Relaxed surfaces of La2SO2 (P-3m1)

Miller indices refer to the conventional cell with roughly a = 4.0 Å, c = 6.9 Å. A slab's termination, or an adsorbate's site, needn't be the most stable one. Unless it was free, the lattice is the bulk crystal's, which may come from another functional.

A (01-11) slab (10 La, 10 O and 5 S atoms), relaxed in r2SCAN+rVV10:
25
Lattice="4.0449 0 0 -2.0225 7.7721 0 0 0 29.9915" pbc="T T F"
O 2.022 4.35 8.044
La 0 5.43 8.591
S 0 0.017 8.652
La 2.022 2.254 9.005
O 0 3.297 9.756
O 0 5.978 10.921
La 2.022 7.079 11.658
S 2.022 1.573 11.876
La 0 3.84 12.068
O 2.022 4.945 12.793
O 2.022 7.572 14.059
La 2.022 0.883 14.828
S 0 3.158 14.996
La 2.022 5.433 15.164
O 0 6.516 15.932
O 2.022 1.37 17.199
La 0 2.476 17.923
S 2.022 4.742 18.116
La 0 7.008 18.333
O 0 0.338 19.07
O 0 3.018 20.235
La 2.022 4.061 20.987
S 0 6.298 21.339
La 0 0.885 21.401
O 2.022 1.966 21.947

A (0001) slab (4 La, 4 O and 2 S atoms), relaxed in r2SCAN+rVV10:
10
Lattice="4.0449 0 0 -2.0225 3.503 0 0 0 27.7384" pbc="T T F"
O 0 2.335 7.892
La 2.022 1.168 8.458
S 0 0 10.402
La 0 2.335 12.344
O 2.022 1.168 12.982
O 0 2.335 14.756
La 2.022 1.168 15.394
S 0 0 17.337
La 0 2.335 19.28
O 2.022 1.168 19.847

A (01-11) slab (14 La, 14 O and 7 S atoms), relaxed in r2SCAN+rVV10 with the first 9 atoms held:
35
Lattice="4.0449 0 0 -2.0225 7.7721 0 0 0 36.2455" pbc="T T F"
La 2.022 5.419 15.162
O 0 6.514 15.917
O 2.022 1.381 17.201
La 0 2.475 17.957
S 2.022 4.737 18.123
La 0 6.998 18.289
O 0 0.32 19.044
O 0 2.96 20.328
La 2.022 4.054 21.084
O 2.022 4.34 8.045
La 0 5.421 8.592
S 0 0.01 8.651
La 2.022 2.245 9.004
O 0 3.289 9.759
O 0 5.969 10.924
La 2.022 7.07 11.662
S 2.022 1.566 11.876
La 0 3.831 12.069
O 2.022 4.934 12.794
O 2.022 7.567 14.059
La 2.022 0.885 14.826
S 0 3.152 15.008
S 0 6.321 21.238
La 0 0.816 21.419
O 2.022 1.906 22.187
O 2.022 4.539 23.451
La 0 5.642 24.176
S 0 0.136 24.37
La 2.022 2.403 24.584
O 0 3.504 25.322
O 0 6.184 26.487
La 2.022 7.228 27.241
S 2.022 1.691 27.595
La 0 4.052 27.653
O 2.022 5.133 28.2
